Relaxed crystal structures

K2TiO3 (Cmcm), relaxed in HSE06:
{"group": "Cmcm", "cell": {"a": 10.096, "b": 6.964, "c": 5.453}, "sites": [["K", "8g", 0.1631, 0.1472, 0.25], ["Ti", "4c", 0, 0.5846, 0.25], ["O", "4c", 0, 0.8352, 0.25], ["O", "8e", 0.3753, 0, 0]]}

K2Ti6O13 (C2/m), relaxed in HSE06:
{"group": "C2/m", "cell": {"a": 15.65, "b": 3.777, "c": 9.111, "beta": 100.1}, "sites": [["K", "4i", 0.4554, 0, 0.25], ["Ti", "4i", 0.1144, 0, 0.0959], ["Ti", "4i", 0.1718, 0, 0.4373], ["Ti", "4i", 0.2318, 0, 0.7773], ["O", "2a", 0, 0, 0], ["O", "4i", 0.0791, 0, 0.2899], ["O", "4i", 0.1356, 0, 0.6144], ["O", "4i", 0.1665, 0, 0.9141], ["O", "4i", 0.2389, 0, 0.2395], ["O", "4i", 0.2962, 0, 0.5717], ["O", "4i", 0.3575, 0, 0.8881]]}

Er2Ti2O7 (Fd-3m), relaxed in HSE06:
{"group": "Fd-3m", "origin": 2, "cell": {"a": 10.011}, "sites": [["Er", "16c", 0, 0, 0], ["Ti", "16d", 0.5, 0.5, 0.5], ["O", "8a", 0.125, 0.125, 0.125], ["O", "48f", 0.4192, 0.125, 0.125]]}

Rb2TiO3 (Cmce), relaxed in HSE06:
{"group": "Cmce", "cell": {"a": 6.023, "b": 12.027, "c": 13.426}, "sites": [["Rb", "8f", 0, 0.0578, 0.1357], ["Rb", "8f", 0, 0.1324, 0.5738], ["Ti", "8f", 0, 0.2436, 0.3294], ["O", "8e", 0.25, 0.2724, 0.25], ["O", "8f", 0, 0.1024, 0.3636], ["O", "8f", 0, 0.1687, 0.934]]}

Li2Ti6O13 (C2/m), relaxed in HSE06:
{"group": "C2/m", "cell": {"a": 15.323, "b": 3.736, "c": 9.132, "beta": 99.64}, "sites": [["Li", "4i", 0.0486, 0, 0.7496], ["Ti", "4i", 0.115, 0, 0.0933], ["Ti", "4i", 0.1674, 0, 0.435], ["Ti", "4i", 0.2294, 0, 0.7714], ["O", "2a", 0, 0, 0], ["O", "4i", 0.0741, 0, 0.2873], ["O", "4i", 0.1294, 0, 0.6118], ["O", "4i", 0.1578, 0, 0.9033], ["O", "4i", 0.2388, 0, 0.2424], ["O", "4i", 0.2956, 0, 0.5727], ["O", "4i", 0.3527, 0, 0.8885]]}

TiAs2O7 (C2/c), relaxed in HSE06:
{"group": "C2/c", "cell": {"a": 6.919, "b": 7.992, "c": 9.437, "beta": 103.8}, "sites": [["Ti", "4a", 0, 0, 0], ["As", "8f", 0.195, 0.3641, 0.1997], ["O", "4e", 0, 0.4669, 0.25], ["O", "8f", 0.1075, 0.1809, 0.1297], ["O", "8f", 0.1314, 0.1598, 0.6453], ["O", "8f", 0.237, 0.0115, 0.9205]]}

Tl2TiO3 (Pnma), relaxed in HSE06:
{"group": "Pnma", "cell": {"a": 12.713, "b": 3.827, "c": 9.885}, "sites": [["Tl", "4c", 0.1138, 0.25, 0.1606], ["Tl", "4c", 0.1479, 0.25, 0.7802], ["Ti", "4c", 0.4035, 0.25, 0.9803], ["O", "4c", 0.0583, 0.25, 0.4828], ["O", "4c", 0.3118, 0.25, 0.1166], ["O", "4c", 0.34, 0.25, 0.8175]]}
